Relaxed structures from a DFT study of the recoil ejection of F from the surface of fluorinated MgO(111), with 13.1 bridging F per nm²

They can include metastable forms, forms that only their symmetry keeps from distorting, and reference structures, such as a clean host or a free molecule. Many lattices were held, and may come from another functional. Learned potentials proposed many of the starting structures, and made any amorphous part.

A slab (24 F, 36 Mg and 24 O atoms), relaxed in r2SCAN with the first 24 atoms held:
84
Lattice="10.2758 0 0 -5.1379 8.8991 0 0 0 20.8" pbc="T T F"
F 3.424 0.003 2
F 8.561 0.003 2
F 0.855 1.486 2
F 5.992 1.486 2
F -1.715 2.969 2
F 3.424 2.969 2
F 0.854 4.452 2
F 5.992 4.452 2
F -1.714 5.936 2
F 3.424 5.936 2
F -4.283 7.419 2
F 0.855 7.419 2
Mg -0.002 0.003 2.961
Mg 5.136 0.003 2.961
Mg 2.567 1.486 2.961
Mg 7.705 1.486 2.961
Mg -0.002 2.969 2.961
Mg 5.136 2.969 2.961
Mg -2.571 4.452 2.961
Mg 2.567 4.452 2.961
Mg -0.002 5.936 2.961
Mg 5.136 5.936 2.961
Mg -2.57 7.419 2.961
Mg 2.567 7.419 2.961
O 1.711 0.003 4.177
O 6.849 0.003 4.177
O -0.858 1.486 4.177
O 4.28 1.486 4.176
O 1.711 2.969 4.176
O 6.849 2.969 4.177
O -0.858 4.452 4.177
O 4.28 4.452 4.177
O -3.427 5.936 4.176
O 1.711 5.936 4.176
O -0.858 7.419 4.177
O 4.28 7.419 4.176
Mg 3.423 0.003 5.388
Mg 8.561 0.003 5.388
Mg 0.854 1.486 5.388
Mg 5.992 1.486 5.388
Mg -1.715 2.969 5.388
Mg 3.423 2.969 5.388
Mg 0.854 4.452 5.388
Mg 5.992 4.452 5.388
Mg -1.715 5.936 5.388
Mg 3.423 5.936 5.388
Mg -4.284 7.419 5.388
Mg 0.854 7.419 5.388
O -0.002 0.003 6.599
O 5.136 0.003 6.6
O 2.567 1.486 6.599
O 7.705 1.486 6.6
O -0.002 2.969 6.599
O 5.136 2.969 6.6
O -2.571 4.453 6.6
O 2.567 4.453 6.599
O -0.002 5.936 6.6
O 5.136 5.936 6.599
O -2.571 7.419 6.6
O 2.567 7.419 6.599
Mg 1.71 0.003 7.815
Mg 6.848 0.003 7.816
Mg -0.859 1.486 7.815
Mg 4.279 1.486 7.815
Mg 1.71 2.97 7.815
Mg 6.848 2.969 7.815
Mg -0.859 4.453 7.815
Mg 4.279 4.453 7.815
Mg -3.428 5.936 7.816
Mg 1.71 5.936 7.815
Mg -0.858 7.419 7.815
Mg 4.279 7.419 7.815
F 3.423 0.003 8.776
F 8.561 0.003 8.776
F 0.854 1.486 8.776
F 5.992 1.486 8.776
F -1.714 2.969 8.776
F 3.423 2.97 8.775
F 0.854 4.453 8.775
F 5.992 4.453 8.776
F -1.715 5.936 8.776
F 3.423 5.936 8.775
F -4.284 7.419 8.776
F 0.854 7.419 8.776
